Relaxed structures: amorphous SiO2/HfO2 with an oxide layer of 75% C and 25% Cs

Each slab has the added oxide between SiO2 below and HfO2 above. Learned potentials melted, quenched and relaxed it. DFT then relaxed only its middle, for up to 12 steps.

A slab (C6Cs2Hf24O109Si24), relaxed in r2SCAN:
165
Lattice="10.5 0 0 0 10.5 0 0 0 30" pbc="T T F"
O 1.223 1.496 5.143
O 0.797 4.043 5.136
O 8.543 4.627 5.111
O 10.306 6.548 5.133
O 3.434 2.932 5.427
O 5.775 4.204 5.372
O 0.224 9.252 5.471
Si 10.056 5 5.616
Si 1.808 2.898 5.752
Si 1.114 0.074 5.924
Si 7.151 4.893 5.935
O 6.842 6.506 5.968
O 2.092 7.518 5.964
Si 0.482 7.724 6.016
O 2.669 10.062 5.977
Si 4.738 3.371 6.33
O 4.549 8.046 6.274
Si 3.081 8.616 6.611
Si 5.918 7.465 6.905
O 5.706 2.26 7.1
O 10.038 4.964 7.247
O 0.391 0.531 7.292
O 1.788 3.089 7.389
O 7.397 4.171 7.382
O 6.677 8.809 7.386
O 8.363 1.619 7.477
O 4.088 4.281 7.526
O 0.072 7.45 7.591
Si 7.131 2.637 7.867
Si 9.507 0.617 8.1
O 5.611 6.534 8.197
O 2.691 8.867 8.177
O 8.942 9.605 8.204
Si 2.647 4.184 8.261
O 1.87 5.605 8.251
Si 0.286 5.98 8.272
Si 7.537 9.067 8.732
O 4.466 10.262 9.362
O 9.941 1.108 9.541
O 7.077 2.648 9.48
O 7.447 7.715 9.617
Si 2.988 9.618 9.589
Si 6.282 6.579 9.652
O 6.964 10.212 9.722
O 2.817 3.812 9.815
O 10.213 5.792 9.776
O 2.142 0.43 10.119
O 7.07 5.298 10.223
Si 5.573 10.431 10.511
O 4.998 6.763 10.605
O 9.898 3.306 10.772
O 2.96 8.599 10.844
O 10.221 8.769 10.876
Si 9.803 1.706 10.995
Si 7.016 2.25 11.049
Si 10.194 4.849 11.104
O 5.679 1.38 11.227
Si 2.599 3.994 11.41
O 8.322 1.403 11.564
Si 2.045 0.938 11.678
O 1.196 4.805 11.749
O 5.249 9.411 11.696
Si 7.335 5.053 11.806
C 0.07 8.314 11.882
O 0.426 1.069 11.979
O 2.585 2.462 11.954
O 6.996 3.501 12.062
O 3.786 4.882 12.081
O 8.942 5.353 12.064
Si 4.692 6.245 12.111
Si 3.772 9.001 12.3
O 2.811 10.345 12.621
O 6.216 5.876 12.677
O 3.916 7.438 12.886
O 0.426 7.861 12.895
O 7.727 8.522 13.066
C 7.899 9.325 13.888
O 4.645 9.35 14.046
O 8.124 10.132 14.709
O 2.293 4.103 15.101
O 2.247 1.1 15.221
O 2.753 9.379 15.239
C 4.121 9.586 15.156
Cs 9.809 2.023 15.52
C 3.308 4.081 15.614
C 1.97 10.479 15.636
O 7.492 7.101 15.692
Cs 0.893 7.116 15.848
C 7.681 5.991 15.925
O 4.359 4.12 16.074
O 7.931 4.855 16.11
O 4.729 9.9 16.193
O 0.956 10.087 16.316
O 2.738 8.562 18.123
O 2.771 0.544 18.248
O 9.688 0.571 18.238
O 2.738 3.336 18.216
O 6.28 3.338 18.223
O 9.794 3.334 18.174
O 2.722 5.794 18.199
O 6.273 5.793 18.242
O 9.816 5.804 18.228
O 6.334 8.569 18.191
O 9.735 8.575 18.152
O 6.331 0.544 18.255
Hf 4.531 9.759 18.439
Hf 1.014 9.782 18.51
Hf 4.532 4.474 18.62
Hf 8.012 4.484 18.628
Hf 8.008 9.741 18.638
Hf 1.025 4.475 18.699
Hf 2.777 1.882 19.725
Hf 6.266 1.893 19.724
Hf 9.764 1.898 19.745
Hf 2.771 7.199 19.691
Hf 6.262 7.188 19.715
Hf 9.777 7.19 19.726
O 1.012 8.293 19.94
O 4.514 8.299 19.9
O 4.514 3.04 20.003
O 8.034 3.038 20.012
O 8.033 8.294 20.05
O 4.534 0.507 20.145
O 1.01 3.032 20.064
O 0.993 0.517 20.166
O 8.027 0.517 20.225
O 1.022 5.779 20.221
O 4.505 5.769 20.172
O 8.036 5.767 20.185
O 2.768 1.67 21.867
O 6.273 1.671 21.867
O 9.762 1.674 21.872
O 2.777 6.925 21.873
O 6.272 6.924 21.876
O 9.771 6.926 21.881
O 2.772 4.397 22.058
O 6.271 4.396 22.067
O 9.769 4.4 22.07
O 2.768 9.645 22.066
O 6.271 9.643 22.069
O 9.767 9.646 22.073
Hf 4.52 0.259 22.35
Hf 1.018 0.263 22.356
Hf 8.018 0.263 22.357
Hf 1.022 5.516 22.357
Hf 4.522 5.514 22.355
Hf 8.019 5.515 22.363
Hf 2.77 2.928 23.449
Hf 6.269 2.923 23.453
Hf 9.768 2.927 23.457
Hf 2.771 8.176 23.459
Hf 6.269 8.176 23.463
Hf 9.769 8.179 23.466
O 1.018 1.635 23.823
O 4.521 1.631 23.819
O 8.015 1.632 23.83
O 1.028 6.884 23.831
O 4.521 6.881 23.832
O 8.019 6.883 23.838
O 1.023 4.076 23.879
O 4.517 4.073 23.88
O 8.017 4.074 23.887
O 1.019 9.327 23.887
O 4.519 9.325 23.883
O 8.017 9.327 23.891

A slab (C6Cs2Hf24O109Si24), relaxed in r2SCAN:
165
Lattice="10.5 0 0 0 10.5 0 0 0 30" pbc="T T F"
O 4.267 8.167 5.028
O 5.078 5.465 5.082
O 4.216 2.88 5.157
O 3.462 0.288 5.271
O 9.48 2.924 5.468
O 6.843 3.628 5.521
O 1.594 2.156 5.551
Si 5.203 6.975 5.707
O 1.657 8.867 5.667
Si 3.172 1.799 5.828
Si 5.261 3.991 5.782
O 6.788 7.422 5.81
Si 3.259 9.254 5.779
O 10.28 0.239 5.904
O 8.656 5.58 5.991
O 9.494 8.159 6.04
Si 0.085 1.847 6.1
Si 8.335 3.964 6.095
Si 0.212 9.227 6.391
Si 8.275 7.118 6.472
O 4.516 6.729 7.147
O 3.715 9.208 7.349
O 3.427 1.845 7.439
O 4.916 3.97 7.394
O 0.013 2.103 7.701
O 8.313 3.641 7.676
O 0.502 9.185 8.009
O 8.092 7.309 8.092
Si 3.869 7.798 8.147
Si 4.4 2.756 8.367
Si 9.313 2.744 8.569
O 2.362 7.375 8.575
O 5.733 1.923 8.762
O 8.349 1.483 8.983
Si 1.208 8.441 9.227
O 6.575 10.086 9.376
Si 6.898 1.168 9.525
O 3.339 3.221 9.465
O 4.742 8.181 9.452
Si 8.932 6.981 9.566
O 4.832 5.45 9.651
O 9.57 5.478 9.797
O 10.078 3.037 9.914
O 10.336 7.794 9.882
Si 5.267 9.512 10.124
O 4.125 0.166 10.263
O 1.788 9.566 10.314
Si 10.305 4.361 10.743
Si 2.743 3.37 10.929
O 7.899 7.17 10.857
Si 2.709 0.219 11.053
O 6.818 1.526 11.112
O 1.407 4.357 11.075
Si 5.163 5.044 11.082
O 2.283 1.796 11.258
O 6.671 4.239 11.254
O 5.732 9.21 11.647
O 3.954 4.067 11.819
O 9.387 4.106 12.067
O 5.535 6.345 12.104
Si 7.089 6.8 12.23
Si 7.804 4.159 12.402
O 10.173 9.798 12.469
O 2.994 10.261 12.619
Si 6.61 1.555 12.675
C 10.389 8.807 13.029
Si 6.349 9.358 13.105
O 5.046 1.463 13.167
O 7.729 5.601 13.162
O 7.267 0.193 13.32
O 7.358 2.859 13.329
O 7.196 8.016 13.349
O 0.105 7.82 13.608
Si 4.047 0.27 13.728
O 1.602 3.66 14.142
O 5.086 9.539 14.138
C 2.292 4.57 14.335
O 2.968 5.491 14.554
O 3.365 0.77 15.088
Cs 5.756 6.149 15.445
O 8.739 4.699 15.614
C 9.734 5.232 15.862
O 0.241 5.75 16.119
Cs 6.585 1.585 16.221
O 0.738 1.778 16.392
Hf 2.679 1.303 16.852
O 3.614 2.943 17.102
O 8.165 9.395 17.142
C 10.302 1.679 17.262
O 9.487 2.646 17.424
O 8.162 7.132 17.39
O 3.071 9.788 17.514
C 7.866 8.312 17.688
O 4.157 7.866 17.896
O 10.228 0.618 17.977
C 3.167 8.687 18.062
O 2.268 1.611 18.89
O 5.107 1.623 18.868
O 2.244 8.201 18.884
O 7.291 8.476 18.926
O 4.879 4.903 18.985
O 7.595 4.841 19.081
O 2.34 4.878 19.087
O 10.091 4.896 19.09
O 7.834 1.382 19.191
Hf 3.788 3.108 19.169
O 9.926 8.315 19.195
Hf 8.892 10.118 19.287
Hf 8.834 3.231 19.367
Hf 3.595 6.423 19.382
Hf 8.979 6.508 19.466
Hf 6.188 1.385 20.502
O 10.453 2.863 20.496
Hf 1.366 1.295 20.63
Hf 1.027 4.768 20.576
Hf 6.246 4.872 20.585
O 5.149 6.79 20.619
Hf 0.989 8.448 20.622
O 10.423 10.335 20.554
Hf 6.226 8.521 20.734
O 5.189 10.105 20.677
O 5.151 3.164 20.842
O 10.472 6.583 20.882
O 2.468 3.108 21.048
O 7.697 6.628 21.038
O 2.456 6.66 21.033
O 7.769 9.979 21.03
O 7.68 3.197 21.063
O 2.335 10.031 21.099
O 1.282 1.367 22.72
O 6.532 1.364 22.721
O 1.282 4.865 22.722
O 6.53 4.866 22.722
O 1.282 8.366 22.72
O 6.532 8.362 22.72
O 3.81 1.366 22.921
O 9.062 1.363 22.92
O 3.81 4.869 22.92
O 9.06 4.86 22.921
O 3.811 8.366 22.919
O 9.06 8.364 22.918
Hf 2.699 3.117 23.205
Hf 7.949 3.112 23.206
Hf 2.699 6.618 23.205
Hf 7.949 6.613 23.205
Hf 2.699 10.115 23.205
Hf 7.95 10.114 23.205
Hf 0.038 1.361 24.308
Hf 5.285 1.364 24.308
Hf 0.036 4.861 24.308
Hf 5.284 4.866 24.309
Hf 0.035 8.362 24.306
Hf 5.287 8.364 24.307
O 1.333 3.113 24.678
O 4.139 3.118 24.733
O 6.58 3.114 24.677
O 9.392 3.111 24.733
O 1.333 6.616 24.679
O 4.142 6.618 24.732
O 6.584 6.617 24.68
O 9.393 6.612 24.73
O 1.333 10.114 24.678
O 4.141 10.114 24.732
O 6.582 10.117 24.677
O 9.392 10.112 24.732

A slab (C6Cs2Hf24O109Si24), relaxed in r2SCAN:
165
Lattice="10.5 0 0 0 10.5 0 0 0 30" pbc="T T F"
O 6.141 0.869 5.035
O 5.346 5.989 5.214
O 4.824 8.987 5.156
O 8.602 1.873 5.322
O 6.362 3.542 5.262
O 3.577 0.885 5.656
Si 7.016 2.098 5.662
Si 4.957 0.007 5.763
O 0.947 1.643 5.796
O 10.083 3.88 5.785
O 9.335 6.486 5.846
Si 5.143 7.518 5.823
O 1.465 5.712 5.89
Si 9.977 2.309 6.131
Si 5.979 4.816 6.192
Si 10.425 5.354 6.342
O 6.708 7.78 6.304
O 1.809 9.721 6.448
Si 2.174 0.802 6.476
Si 7.979 6.825 6.722
O 3.753 7.246 6.687
O 7.331 5.355 6.911
Si 2.366 6.455 7.041
O 6.782 2.084 7.275
O 5.356 10.391 7.361
O 5.014 4.557 7.472
O 1.222 7.476 7.586
O 9.706 1.882 7.678
Si 1.21 9.049 7.796
O 10.347 5.186 7.957
O 8.545 7.534 8.042
Si 6.513 0.741 8.132
O 2.41 1.189 8.072
O 10.334 9.829 8.071
O 2.702 5.34 8.168
O 7.905 10.429 8.151
Si 9.359 0.531 8.512
Si 4.13 4.897 8.789
O 2.185 9.289 9.061
Si 2.476 0.322 9.474
Si 10.353 5.286 9.547
O 6.186 1.161 9.638
Si 8.447 7.399 9.625
O 4.081 3.57 9.715
O 4.541 6.12 9.823
O 8.884 5.867 10.015
O 9.358 0.938 10.077
O 6.979 7.851 10.132
O 3.868 0.278 10.238
O 0.294 3.872 10.196
O 0.923 6.356 10.167
O 9.485 8.428 10.329
O 1.375 0.803 10.534
Si 5.266 0.715 10.878
Si 10.445 0.921 11.278
Si 4.043 3.366 11.343
Si 4.352 6.274 11.451
Si 6.575 8.413 11.606
O 5.937 9.913 11.6
O 4.954 2.069 11.749
O 2.487 3.132 11.7
Si 0.927 3.563 11.682
Si 1.232 6.471 11.748
O 2.837 6.762 11.899
Si 9.587 8.642 11.937
O 4.57 4.755 12.024
O 5.428 7.336 12.086
O 0.029 2.29 12.153
O 10.118 10.139 12.223
O 0.858 5.023 12.444
O 0.237 7.576 12.45
O 8.015 8.399 12.459
O 7.69 1.347 13.007
C 7.273 2.202 13.673
O 6.877 3.071 14.325
O 1.378 2.78 14.58
O 3.58 3.14 14.967
C 2.504 2.49 15.072
O 5.766 10.487 15.081
O 10.414 8.882 15.398
O 9.819 3.895 15.521
Cs 1.639 6.408 15.51
Cs 7.563 8.032 15.873
O 10.363 0.541 15.957
O 2.472 1.547 16.024
C 0.327 9.826 16.076
C 5.41 0.177 16.23
C 9.089 4.147 16.537
Hf 0.462 2.383 16.592
O 5.256 1.377 16.767
O 8.438 5.19 16.77
O 5.013 4.413 16.971
O 1.274 9.645 16.991
Hf 3.89 2.827 17.146
O 5.19 9.684 17.096
O 1.927 3.663 17.397
O 9.166 3.239 17.496
O 0.506 1.491 18.51
O 3.382 1.114 18.693
Hf 5.36 5.144 18.741
O 0.07 5.416 18.68
O 3.534 6.268 18.686
O 6.982 6.346 18.662
O 8.652 8.325 18.858
Hf 1.614 10.257 18.876
O 6.886 0.709 18.95
Hf 8.63 4.997 19.049
Hf 5.136 10.346 19.035
O 3.919 3.659 19.234
Hf 1.889 4.98 19.178
O 6.721 3.768 19.335
O 3.114 9.111 19.471
O 0.01 9.31 19.641
C 9.319 8.858 19.817
O 5.547 8.697 20.069
O 9 3.365 20.185
Hf 7.224 2.061 20.314
Hf 10.47 2.101 20.413
O 1.609 3.419 20.429
Hf 3.668 7.409 20.378
Hf 7.202 7.504 20.369
Hf 3.307 2.201 20.452
O 1.76 0.835 20.796
O 5.174 1.222 20.771
O 8.54 6.018 20.773
O 2.069 6.2 20.798
O 5.315 6.183 20.774
O 8.86 0.971 20.877
O 8.742 8.866 20.953
O 0.049 2.111 22.501
O 3.543 2.114 22.5
O 7.051 2.111 22.498
O 0.048 7.36 22.496
O 3.543 7.363 22.496
O 7.051 7.361 22.494
O 0.054 4.833 22.692
O 3.551 4.837 22.691
O 7.053 4.835 22.686
O 0.052 10.084 22.691
O 3.551 10.088 22.69
O 7.052 10.086 22.692
Hf 1.801 0.705 22.984
Hf 5.302 0.703 22.982
Hf 8.803 0.702 22.984
Hf 1.801 5.954 22.983
Hf 5.303 5.953 22.977
Hf 8.803 5.952 22.979
Hf 0.052 3.368 24.085
Hf 3.551 3.37 24.083
Hf 7.053 3.369 24.079
Hf 0.051 8.616 24.081
Hf 3.55 8.62 24.081
Hf 7.052 8.615 24.079
O 5.301 7.327 24.445
O 8.801 7.324 24.449
O 1.8 2.078 24.456
O 5.3 2.078 24.45
O 8.802 2.075 24.454
O 1.804 4.52 24.512
O 5.304 4.519 24.506
O 8.8 4.518 24.508
O 1.799 7.327 24.452
O 1.802 9.769 24.51
O 5.301 9.767 24.509
O 8.802 9.766 24.511

A slab (C6Cs2Hf24O109Si24), relaxed in r2SCAN:
165
Lattice="10.5 0 0 0 10.5 0 0 0 30" pbc="T T F"
O 1.266 4.502 5.04
O 0.423 7.21 5.149
O 9.204 5.132 5.217
O 2.024 1.841 5.366
O 6.231 4.824 5.405
O 1.295 9.807 5.434
O 7.524 7.031 5.474
Si 0.225 5.643 5.605
O 9.134 9.117 5.588
O 6.347 9.361 5.555
O 3.734 3.728 5.749
Si 7.704 5.474 5.812
Si 2.143 3.384 5.869
Si 0.193 8.676 5.874
Si 7.675 8.526 6.035
O 3.873 10.435 5.957
Si 2.305 0.413 6.099
Si 4.957 4.532 6.434
Si 5.14 9.681 6.63
O 4.251 5.845 7.072
O 0.579 5.734 7.199
O 1.551 3.405 7.411
O 7.866 5.01 7.36
O 4.654 8.32 7.37
O 0.396 8.59 7.465
O 2.048 0.667 7.683
O 5.615 3.677 7.651
O 7.579 8.41 7.661
O 5.914 10.472 7.832
O 7.849 2.363 8.1
Si 7.139 3.821 8.18
Si 4.088 7.032 8.16
Si 1.022 4.642 8.323
O 2.556 7.418 8.51
Si 7.001 9.549 8.655
Si 1.189 8.236 8.813
O 8.206 0.016 9.119
Si 1.858 0.589 9.287
O 10.23 4.67 9.316
O 2.258 4.91 9.367
Si 7.762 1.521 9.492
O 4.887 6.624 9.515
O 1.692 9.519 9.638
O 7.218 4.234 9.727
O 0.2 7.335 9.711
O 6.313 8.889 9.927
O 3.137 1.292 10.003
O 0.58 1.246 10.09
O 6.293 1.469 10.234
Si 10.204 5.952 10.368
O 8.726 2.124 10.604
O 8.67 6.17 10.828
Si 2.263 4.929 11.011
Si 7.581 4.993 11.097
Si 4.936 6.412 11.131
Si 2.999 1.906 11.517
O 2.443 3.422 11.538
O 0.826 5.54 11.491
Si 6.409 8.915 11.531
O 6.116 5.412 11.607
O 3.478 5.856 11.562
Si 0.334 0.943 11.706
O 9.973 9.999 11.728
Si 5.921 1.3 11.822
O 8.051 8.86 11.802
O 5.385 7.743 11.951
O 4.482 1.948 12.156
Si 8.553 2.521 12.179
O 8.331 4.111 12.226
O 5.809 10.235 12.193
O 1.877 0.966 12.275
C 8.918 9.637 12.492
O 7.158 1.876 12.694
O 10.001 1.977 12.656
O 8.77 9.945 13.638
O 0.9 7.58 14.1
C 2.011 7.416 14.406
O 3.117 7.24 14.71
O 5.248 0.919 14.953
C 5.737 10.423 15.298
O 8.46 2.652 15.579
O 6.17 9.384 15.58
O 1.736 9.987 15.862
O 1.346 4.417 16.049
Cs 5.812 3.832 16.29
C 2.334 0.326 16.386
C 8.499 1.861 16.542
C 0.587 5.157 16.496
Cs 9.22 9.135 16.478
O 3.006 1.181 16.81
O 10.295 5.95 16.838
O 7.354 1.381 17.035
O 9.646 1.456 17.044
O 4.955 2.542 18.823
O 1.489 0.04 18.882
O 4.957 0.061 18.929
O 1.507 2.523 18.901
O 5.006 5.312 18.916
O 1.472 7.762 18.88
O 4.978 7.768 18.923
O 8.463 7.76 18.902
O 8.495 0.011 19.023
O 8.464 2.546 19.031
O 1.491 5.307 18.96
O 8.43 5.315 19
Hf 6.76 1.336 19.193
Hf 10.205 1.394 19.192
Hf 3.234 1.369 19.297
Hf 10.224 6.581 19.342
Hf 3.225 6.636 19.369
Hf 6.72 6.616 19.397
Hf 1.482 3.911 20.438
Hf 4.983 3.92 20.423
Hf 1.456 9.227 20.418
Hf 4.983 9.229 20.436
Hf 8.461 3.924 20.479
Hf 8.482 9.195 20.485
O 3.249 2.813 20.718
O 6.679 2.806 20.678
O 10.249 2.83 20.691
O 3.213 8.089 20.728
O 10.233 8.053 20.711
O 6.721 8.064 20.762
O 3.215 0.104 20.899
O 6.712 0.089 20.889
O 10.259 0.098 20.887
O 6.694 5.339 20.942
O 10.234 5.345 20.917
O 3.248 5.353 20.911
O 1.478 4.198 22.592
O 4.981 4.19 22.595
O 8.478 4.194 22.592
O 1.473 9.444 22.591
O 4.979 9.441 22.597
O 8.469 9.444 22.595
O 1.478 1.469 22.793
O 4.978 1.465 22.8
O 8.476 1.469 22.796
O 1.476 6.721 22.777
O 4.975 6.715 22.785
O 8.473 6.718 22.782
Hf 3.226 0.354 23.087
Hf 6.727 0.352 23.088
Hf 10.225 0.354 23.081
Hf 3.224 5.601 23.075
Hf 6.725 5.599 23.075
Hf 10.224 5.603 23.07
Hf 1.478 2.94 24.178
Hf 4.98 2.937 24.182
Hf 8.48 2.94 24.18
Hf 1.474 8.185 24.171
Hf 4.976 8.182 24.175
Hf 8.474 8.183 24.174
O 3.225 4.228 24.547
O 10.227 4.229 24.543
O 3.221 9.473 24.549
O 10.221 9.474 24.546
O 3.227 1.788 24.614
O 6.729 1.786 24.616
O 10.229 1.788 24.609
O 6.73 4.227 24.55
O 3.222 7.033 24.601
O 6.725 7.031 24.602
O 10.226 7.033 24.597
O 6.723 9.471 24.555

A slab (C6Cs2Hf24O109Si24), relaxed in r2SCAN:
165
Lattice="10.5 0 0 0 10.5 0 0 0 31" pbc="T T F"
O 4.432 2.27 5.492
O 1.666 3.479 5.609
O 6.175 0.134 5.778
O 9.395 3.806 5.837
O 7.003 2.709 5.91
Si 5.783 1.675 6.219
Si 3.135 2.977 6.225
O 8.606 9.774 6.161
O 6.801 7.912 6.434
O 7.207 5.324 6.452
O 0.163 8.031 6.484
Si 0.353 3.848 6.561
Si 7.929 3.869 6.563
Si 7.053 9.508 6.604
O 0.58 0.2 6.718
O 3.737 4.37 6.79
O 2.503 6.864 6.937
Si 10.016 9.482 6.901
O 2.725 1.775 7.231
O 0.433 5.36 7.177
Si 6.63 6.561 7.339
Si 0.928 6.899 7.39
Si 3.577 5.791 7.536
O 5.041 6.431 7.628
Si 1.262 1.297 7.721
O 0.365 2.667 7.707
O 5.627 1.62 7.854
O 8.175 3.65 8.15
O 6.676 9.743 8.177
O 9.646 9.429 8.469
O 7.392 6.573 8.784
Si 6.426 0.661 8.912
O 0.65 7.372 8.946
O 2.892 5.455 8.968
O 1.536 0.612 9.149
O 7.923 1.244 9.174
Si 8.219 2.794 9.502
Si 10.202 8.499 9.661
O 5.656 0.522 10.308
O 9.612 2.938 10.35
Si 7.987 6.577 10.289
O 7.01 3.321 10.472
Si 3.118 5.059 10.484
O 8.936 7.892 10.465
O 9.033 5.378 10.607
Si 1.67 10.474 10.615
O 2.453 3.584 10.697
O 4.693 5.124 10.746
O 0.477 9.383 10.783
O 3.065 9.681 10.825
O 4.799 7.633 11.405
Si 9.501 4.103 11.487
O 2.404 6.107 11.505
O 6.94 6.559 11.507
O 1.554 1.213 11.676
Si 5.289 0.927 11.831
O 4.042 1.928 11.867
Si 2.553 2.487 11.878
Si 5.424 5.974 11.949
Si 3.963 8.875 11.936
Si 6.913 3.318 12.113
O 0.261 4.553 12.363
O 6.469 1.792 12.543
O 8.457 3.564 12.608
O 4.919 10.043 12.608
O 6.089 4.542 12.694
Si 2.911 6.615 12.974
O 2.876 8.251 13.045
O 2.242 3.226 13.301
O 4.413 6.119 13.296
Cs 9.151 7.505 13.558
Si 1.207 4.411 13.658
O 1.866 5.865 13.988
O 0.392 9.767 14.543
C 1.373 10.378 14.644
O 2.343 0.501 14.762
O 0.214 4.055 14.898
C 7.73 4.071 15.319
O 8.114 5.171 15.277
O 7.337 2.981 15.389
O 5.597 7.84 15.612
C 5.448 6.732 15.952
C 0.712 3.709 16.15
O 5.329 5.634 16.297
O 1.91 3.704 16.36
Cs 4.49 0.293 17.04
O 10.25 3.397 17.018
O 9.392 7.914 17.148
O 2.213 8.323 17.054
O 0.324 0.501 17.492
C 8.924 6.893 17.733
C 2.391 7.386 17.901
O 7.669 6.72 17.969
O 3.514 6.805 18.123
Hf 0.376 9.2 18.139
O 9.711 5.976 18.179
O 8.162 1.339 18.259
Hf 10.073 2.041 18.485
O 1.351 7.089 18.614
O 9.283 9.316 19.521
O 1.746 9.584 19.471
O 9.018 4.032 19.618
O 5.651 4.417 19.602
O 5.964 9.885 19.632
O 1.135 2.54 19.706
Hf 7.747 0.336 19.844
Hf 7.448 5.53 19.762
O 2.255 4.978 19.917
Hf 0.297 5.722 19.966
Hf 4.132 5.863 19.953
O 6.035 6.895 20.319
O 9.491 1.381 20.51
O 8.898 6.577 20.662
O 3.866 2.226 20.918
O 3.691 7.536 20.874
O 7.086 1.941 21.046
Hf 2.212 3.315 21.092
O 0.715 7.312 21.102
Hf 5.524 8.732 21.142
Hf 2.168 8.887 21.222
Hf 8.933 3.053 21.342
Hf 5.515 3.181 21.265
Hf 9.41 8.431 21.336
O 0.281 4.348 21.655
O 7.357 4.489 21.696
O 4.021 4.701 21.728
O 7.519 9.456 21.691
O 0.383 9.746 21.847
O 3.91 9.848 21.786
O 2.15 3.301 23.399
O 5.649 3.304 23.397
O 9.159 3.303 23.399
O 2.151 8.552 23.398
O 5.653 8.556 23.398
O 9.159 8.551 23.399
O 2.151 0.58 23.594
O 5.647 0.583 23.591
O 9.148 0.58 23.596
O 2.147 5.83 23.598
O 5.647 5.831 23.594
O 9.145 5.829 23.597
Hf 0.396 4.717 23.885
Hf 3.896 4.719 23.883
Hf 7.395 4.718 23.885
Hf 0.399 9.967 23.882
Hf 3.898 9.968 23.881
Hf 7.397 9.97 23.883
Hf 2.15 2.053 24.983
Hf 5.648 2.054 24.982
Hf 9.151 2.054 24.983
Hf 2.148 7.304 24.984
Hf 5.648 7.305 24.983
Hf 9.148 7.303 24.983
O 0.4 0.907 25.406
O 3.9 0.908 25.408
O 7.396 0.909 25.407
O 0.401 3.348 25.358
O 3.898 3.349 25.356
O 7.399 3.348 25.354
O 0.396 6.157 25.408
O 3.899 6.159 25.409
O 7.394 6.157 25.411
O 0.4 8.597 25.356
O 3.898 8.599 25.354
O 7.4 8.598 25.353

A slab (C6Cs2Hf24O109Si24), relaxed in r2SCAN:
165
Lattice="10.5 0 0 0 10.5 0 0 0 30" pbc="T T F"
O 7.487 4.775 5.087
O 4.785 4.361 5.197
O 6.222 2.207 5.359
O 9.976 4.324 5.521
O 2.153 3.563 5.556
Si 6.265 3.812 5.646
O 9.567 6.902 5.552
O 0.274 1.742 5.846
O 1.538 8.068 5.772
Si 8.825 5.439 5.85
O 9.984 9.557 5.941
O 6.051 10.086 5.919
O 8.296 1.01 6.013
Si 0.625 3.317 6.091
Si 3.409 4.463 6.079
O 2.889 5.972 6.101
O 4.306 8.141 6.176
Si 6.728 1.001 6.343
Si 10.488 8.053 6.29
Si 9.77 0.587 6.434
Si 2.859 7.511 6.541
Si 5.507 8.925 6.923
O 6.395 3.799 7.266
O 8.242 5.737 7.337
O 6.797 7.999 7.361
O 0.604 3.731 7.645
O 3.838 4.085 7.613
O 0.049 7.833 7.942
O 9.853 0.628 8.041
O 6.477 1.127 7.971
O 2.609 7.785 8.125
Si 7.15 6.618 8.154
O 4.895 9.647 8.241
Si 5.287 4.387 8.275
O 5.663 5.964 8.342
Si 1.196 7.224 8.946
Si 5.449 0.435 9.039
Si 1.095 3.943 9.152
O 1.16 5.583 9.206
O 4.336 1.536 9.501
Si 10.075 1.291 9.559
O 5.825 3.754 9.623
O 7.761 6.881 9.598
O 0.009 2.886 9.808
O 2.529 3.486 9.797
O 0.758 0.445 10.302
O 8.635 1.171 10.312
O 0.737 7.714 10.432
O 6.082 10.3 10.376
Si 3.585 2.513 10.568
Si 6.044 3.913 11.204
Si 7.568 6.721 11.183
O 6.679 5.378 11.543
O 2.627 9.468 11.494
Si 1.778 0.336 11.581
O 2.773 1.614 11.598
O 4.513 3.444 11.593
O 7.013 2.752 11.743
O 9.092 6.579 11.739
O 6.893 8.084 11.734
Si 8.056 1.518 11.798
Si 10.324 7.669 11.786
Si 6.282 9.583 11.815
O 3.811 7.065 12.148
O 9.679 9.104 12.11
O 7.358 0.146 12.489
Si 3.536 8.546 12.524
O 4.925 9.497 12.698
O 9.238 1.778 12.823
O 1.091 0.462 13.026
Cs 2.381 4.751 13.101
O 0.73 7.23 13.086
Hf 9.807 10.452 13.546
O 5.329 5.079 14.019
O 2.738 8.643 14.019
O 9.826 4.597 14.104
C 5.596 6.191 14.216
Si 1.26 8.058 14.419
O 5.911 7.277 14.476
O 0.17 9.152 14.859
O 5.663 2.247 15.163
C 9.924 4.861 15.22
O 8.791 0.586 15.3
C 6.675 2.8 15.317
O 7.675 3.356 15.475
O 1.345 7.037 15.702
Cs 4.638 9.941 15.893
O 10.031 5.114 16.359
C 8.947 0.699 16.538
O 4.555 5.722 16.792
O 6.834 5.809 16.83
O 10.109 0.738 17.094
O 7.881 0.804 17.267
C 5.671 6.072 17.254
Hf 0.648 6.954 17.561
O 1.334 8.698 18.309
O 9.269 6.821 18.431
O 5.632 6.615 18.477
O 3.011 0.542 18.561
O 2.617 3.689 18.561
O 8.912 4.005 18.615
O 2.114 6.293 18.602
O 5.891 9.17 18.613
O 5.751 4.14 18.8
Hf 0.463 10.451 18.84
O 5.182 1.215 18.871
Hf 3.853 5.227 18.922
Hf 7.615 5.46 18.87
O 9.13 9.619 18.948
Hf 7.239 0.001 19.039
C 3.925 1.043 19.241
O 0.378 1.769 19.738
O 7.501 1.728 20.092
Hf 1.998 2.991 20.244
Hf 9.209 3.008 20.23
Hf 5.534 8.09 20.245
Hf 5.746 2.874 20.276
O 3.9 6.775 20.308
O 7.454 6.891 20.316
Hf 2.153 7.928 20.278
Hf 9.187 7.983 20.265
O 3.711 1.612 20.401
O 0.407 7.048 20.552
O 3.916 4.138 20.725
O 7.438 4.208 20.728
O 3.892 9.26 20.718
O 0.607 9.602 20.677
O 0.405 4.116 20.758
O 7.328 9.431 20.77
O 2.169 3.028 22.377
O 5.672 3.025 22.375
O 9.167 3.027 22.374
O 2.174 8.278 22.381
O 5.667 8.276 22.375
O 9.168 8.276 22.378
O 2.169 0.306 22.573
O 5.667 0.305 22.574
O 9.169 0.303 22.572
O 2.17 5.556 22.572
O 5.67 5.554 22.569
O 9.17 5.555 22.572
Hf 0.419 4.443 22.859
Hf 3.919 4.442 22.858
Hf 7.418 4.442 22.858
Hf 0.419 9.693 22.862
Hf 3.918 9.691 22.863
Hf 7.417 9.692 22.86
Hf 2.169 1.779 23.962
Hf 5.669 1.779 23.962
Hf 9.168 1.78 23.959
Hf 2.171 7.027 23.964
Hf 5.67 7.028 23.96
Hf 9.17 7.028 23.963
O 0.416 3.075 24.333
O 3.92 3.074 24.334
O 7.419 3.076 24.336
O 0.418 8.324 24.337
O 3.922 8.323 24.34
O 7.416 8.325 24.334
O 0.418 0.634 24.387
O 3.917 0.632 24.388
O 7.419 0.633 24.384
O 0.42 5.882 24.386
O 3.921 5.881 24.384
O 7.42 5.883 24.384
